Relaxed structures: Pnma NaMgF3(010) on Cmce Bi2TeO6(010)

1 cell of NaMgF3(010) on 1 of Bi2TeO6(010), with [100] along [100]; the film is strained by +2.0% and −1.5% in the plane and +0.0% along its normal. The learned potential PET-MAD placed the film on the substrate, for up to three pairs of terminations. DFT then relaxed up to 6 Å on each side of the interface, with the rest of the substrate held and the rest of the film rigid, and the same atoms of each slab alone.

The interface (12 Bi, 30 F, 10 Mg, 10 Na, 36 O and 6 Te atoms), relaxed in r2SCAN+rVV10:
104
Lattice="5.362 0 0 0 5.3732 0 0 0 57.6" pbc="T T F"
O 1.271 0.973 7.027
O 3.954 1.718 7.024
Bi 2.907 0.309 8.075
Bi 0.225 2.377 8.084
O 5.21 0.562 9.348
O 2.529 2.119 9.351
O 4.227 3.772 10.667
O 1.545 4.286 10.666
Te 5.325 0.004 11.158
Te 2.643 2.679 11.159
O 3.744 1.099 11.624
O 1.063 1.587 11.621
O 2.681 3.08 12.995
O 0 4.98 12.995
Bi 0 2.739 14.009
Bi 2.681 5.321 14.009
O 1.341 1.343 15.315
O 4.021 1.343 15.315
O 1.341 4.03 15.277
O 4.021 4.03 15.277
Bi 0 0.052 16.582
Bi 2.681 2.635 16.582
O 2.681 0.393 17.597
O 0 2.293 17.597
O 1.341 4.03 18.977
O 4.021 4.03 18.977
Te 2.681 0 19.418
Te 0 2.687 19.418
O 1.341 1.343 19.86
O 4.021 1.343 19.86
O 0 3.08 21.24
O 2.681 4.98 21.24
Bi 2.681 2.739 22.254
Bi 0 5.321 22.254
O 1.341 4.03 23.522
O 4.021 4.03 23.522
O 1.341 1.343 23.56
O 4.021 1.343 23.56
Bi 2.681 0.052 24.828
Bi 0 2.635 24.828
O 0 0.393 25.842
O 2.681 2.293 25.842
O 4.276 3.805 27.192
O 1.596 4.256 27.192
Te 2.712 2.701 27.666
Te 0.031 5.359 27.666
O 3.834 1.105 28.16
O 1.154 1.581 28.16
O 2.838 3.28 29.447
O 0.156 4.78 29.448
Bi 4.993 2.898 30.72
Bi 2.312 5.16 30.723
O 1.371 3.59 31.677
O 4.053 4.466 31.677
F 2.562 1.049 32.886
F 5.242 1.631 32.885
Mg 1.515 2.725 33.512
Mg 4.197 5.328 33.512
F 2.988 3.835 34.093
F 0.307 4.217 34.094
F 3.983 0.597 35.373
F 1.302 2.081 35.372
Na 4.43 2.785 35.455
Na 1.749 5.265 35.457
F 3.052 3.782 36.936
F 0.372 4.267 36.94
Mg 4.154 0.005 37.289
Mg 1.474 2.67 37.288
F 2.559 1.078 37.675
F 5.241 1.597 37.677
Na 1.207 0.054 39.195
Na 3.884 2.617 39.194
F 1.641 3.2 39.195
F 4.309 4.848 39.195
F 2.56 1.071 40.71
F 5.244 1.595 40.7
Mg 1.477 2.677 41.083
Mg 4.157 5.364 41.084
F 3.069 3.762 41.465
F 0.389 4.279 41.459
F 4.004 0.509 42.971
F 1.312 2.155 42.971
Na 4.428 2.738 42.972
Na 1.74 5.3 42.97
F 3.068 3.763 44.477
F 0.387 4.279 44.483
Mg 1.475 2.677 44.86
Mg 4.156 5.365 44.858
F 2.561 1.074 45.233
F 5.244 1.594 45.242
Na 1.209 0.049 46.744
Na 3.891 2.619 46.746
F 1.634 3.182 46.759
F 4.309 4.862 46.759
F 2.541 1.057 48.297
F 5.224 1.613 48.297
Mg 1.481 2.694 48.668
Mg 4.161 5.351 48.669
F 3.096 3.734 49.018
F 0.414 4.309 49.018
Na 1.757 0.103 50.392
Na 4.438 2.569 50.389
F 3.989 0.405 50.566
F 1.306 2.267 50.566

The strained slab of Pnma NaMgF3(010) alone (30 F, 10 Mg and 10 Na atoms), relaxed in r2SCAN+rVV10:
50
Lattice="5.362 0 0 0 5.3732 0 0 0 30.72" pbc="T T F"
F 2.625 1.13 6.633
F 5.306 1.54 6.632
Mg 4.165 0.066 7.06
Mg 1.483 2.605 7.06
F 2.966 3.868 7.286
F 0.285 4.176 7.287
Na 4.37 2.765 8.827
Na 1.69 5.277 8.83
F 4.003 0.509 8.938
F 1.32 2.16 8.938
F 3.059 3.762 10.415
F 0.379 4.28 10.42
Mg 1.463 2.678 10.83
Mg 4.144 5.363 10.831
F 2.56 1.082 11.218
F 5.242 1.585 11.22
Na 1.205 0.05 12.725
Na 3.882 2.613 12.723
F 1.639 3.197 12.725
F 4.307 4.844 12.725
F 2.558 1.068 14.24
F 5.241 1.591 14.23
Mg 1.474 2.673 14.612
Mg 4.155 5.36 14.613
F 3.067 3.758 14.995
F 0.386 4.276 14.988
F 4.002 0.505 16.5
F 1.31 2.151 16.501
Na 4.426 2.735 16.502
Na 1.738 5.296 16.5
F 3.066 3.759 18.007
F 0.385 4.275 18.013
Mg 1.472 2.674 18.389
Mg 4.154 5.362 18.388
F 2.559 1.07 18.763
F 5.241 1.591 18.772
Na 1.207 0.045 20.274
Na 3.889 2.615 20.276
F 1.632 3.179 20.288
F 4.306 4.858 20.288
F 2.538 1.053 21.827
F 5.222 1.609 21.827
Mg 1.479 2.69 22.198
Mg 4.158 5.348 22.199
F 3.094 3.731 22.547
F 0.412 4.306 22.548
Na 1.754 0.1 23.922
Na 4.435 2.566 23.919
F 3.987 0.402 24.096
F 1.304 2.263 24.096

The interface (12 Bi, 30 F, 10 Mg, 10 Na, 36 O and 6 Te atoms), relaxed in r2SCAN+rVV10:
104
Lattice="5.362 0 0 0 5.3732 0 0 0 57.6" pbc="T T F"
O 1.271 0.973 7.059
O 3.954 1.718 7.056
Bi 2.907 0.309 8.107
Bi 0.225 2.377 8.116
O 5.21 0.562 9.381
O 2.529 2.119 9.383
O 4.227 3.772 10.699
O 1.545 4.286 10.698
Te 5.325 0.004 11.19
Te 2.643 2.679 11.191
O 3.744 1.099 11.656
O 1.063 1.587 11.654
O 2.681 3.08 13.027
O 0 4.98 13.027
Bi 0 2.739 14.041
Bi 2.681 5.321 14.041
O 1.341 1.343 15.347
O 4.021 1.343 15.347
O 1.341 4.03 15.309
O 4.021 4.03 15.309
Bi 0 0.052 16.615
Bi 2.681 2.635 16.615
O 2.681 0.393 17.629
O 0 2.293 17.629
O 1.341 4.03 19.009
O 4.021 4.03 19.009
Te 2.681 0 19.451
Te 0 2.687 19.451
O 1.341 1.343 19.892
O 4.021 1.343 19.892
O 0 3.08 21.273
O 2.681 4.98 21.273
Bi 2.681 2.739 22.287
Bi 0 5.321 22.287
O 1.341 1.343 23.593
O 4.021 1.343 23.593
O 1.341 4.03 23.554
O 4.021 4.03 23.554
Bi 2.681 0.052 24.86
Bi 0 2.635 24.86
O 0 0.393 25.875
O 2.681 2.293 25.875
O 4.292 3.792 27.258
O 1.61 4.268 27.258
Te 2.717 2.692 27.703
Te 0.036 5.368 27.703
O 3.822 1.092 28.163
O 1.14 1.596 28.161
O 2.82 3.209 29.509
O 0.139 4.851 29.509
Bi 5.175 2.904 30.725
Bi 2.493 5.155 30.727
O 1.332 3.819 31.768
O 4.013 4.239 31.768
F 2.276 0.637 33.016
F 4.957 2.044 33.015
Na 2.758 2.801 33.233
Na 0.076 5.254 33.235
F 1.357 3.789 34.659
F 4.038 4.263 34.661
Mg 2.466 0.02 34.956
Mg 5.148 2.659 34.955
F 0.852 1.063 35.331
F 3.533 1.615 35.33
Na 4.891 0.03 36.889
Na 2.211 2.649 36.886
F 5.297 3.164 36.872
F 2.611 4.888 36.873
F 0.86 1.077 38.404
F 3.544 1.6 38.394
Mg 5.139 2.683 38.776
Mg 2.457 5.37 38.777
F 1.369 3.768 39.158
F 4.051 4.285 39.152
F 2.304 0.514 40.664
F 4.974 2.161 40.665
Na 2.728 2.744 40.665
Na 0.041 5.306 40.664
F 1.369 3.769 42.171
F 4.05 4.285 42.177
Mg 5.137 2.683 42.553
Mg 2.456 5.371 42.552
F 0.861 1.08 42.927
F 3.544 1.6 42.936
Na 4.87 0.06 44.441
Na 2.185 2.623 44.44
F 5.304 3.206 44.441
F 2.609 4.853 44.441
F 3.546 1.597 45.947
F 0.864 1.089 45.953
Mg 5.131 2.688 46.333
Mg 2.449 5.373 46.333
F 1.36 3.776 46.746
F 4.041 4.285 46.74
F 2.312 0.516 48.225
F 4.989 2.174 48.227
Na 2.683 2.777 48.322
Na 0.005 5.288 48.317
F 1.279 3.879 49.886
F 3.959 4.186 49.889
Mg 2.477 0.076 50.101
Mg 5.158 2.617 50.1
F 0.943 1.147 50.539
F 3.624 1.547 50.542

The strained slab of Pnma NaMgF3(010) alone (30 F, 10 Mg and 10 Na atoms), relaxed in r2SCAN+rVV10:
50
Lattice="5.362 0 0 0 5.3732 0 0 0 30.72" pbc="T T F"
F 2.28 0.406 6.622
F 4.96 2.272 6.622
Na 0.049 0.109 6.787
Na 2.73 2.568 6.786
F 1.413 3.723 8.187
F 4.094 4.328 8.19
Mg 5.143 2.695 8.516
Mg 2.461 5.356 8.516
F 0.842 1.059 8.886
F 3.523 1.618 8.886
Na 4.877 0.048 10.437
Na 2.197 2.63 10.437
F 5.298 3.181 10.43
F 2.611 4.869 10.43
F 3.542 1.599 11.95
F 0.858 1.076 11.959
Mg 5.137 2.682 12.332
Mg 2.455 5.368 12.333
F 1.367 3.767 12.714
F 4.049 4.284 12.708
F 2.302 0.513 14.22
F 4.972 2.16 14.22
Na 2.726 2.743 14.221
Na 0.039 5.304 14.219
F 1.367 3.768 15.727
F 4.048 4.284 15.733
Mg 5.135 2.682 16.109
Mg 2.454 5.37 16.108
F 0.859 1.079 16.483
F 3.542 1.599 16.491
Na 4.868 0.059 17.997
Na 2.183 2.621 17.995
F 5.302 3.205 17.997
F 2.607 4.852 17.997
F 0.862 1.088 19.509
F 3.544 1.596 19.503
Mg 5.129 2.687 19.889
Mg 2.447 5.371 19.889
F 1.358 3.775 20.301
F 4.039 4.283 20.296
F 2.31 0.514 21.781
F 4.987 2.173 21.783
Na 2.682 2.776 21.878
Na 0.003 5.287 21.872
F 1.277 3.878 23.442
F 3.957 4.184 23.444
Mg 2.475 0.075 23.657
Mg 5.156 2.615 23.656
F 0.941 1.146 24.095
F 3.622 1.546 24.098
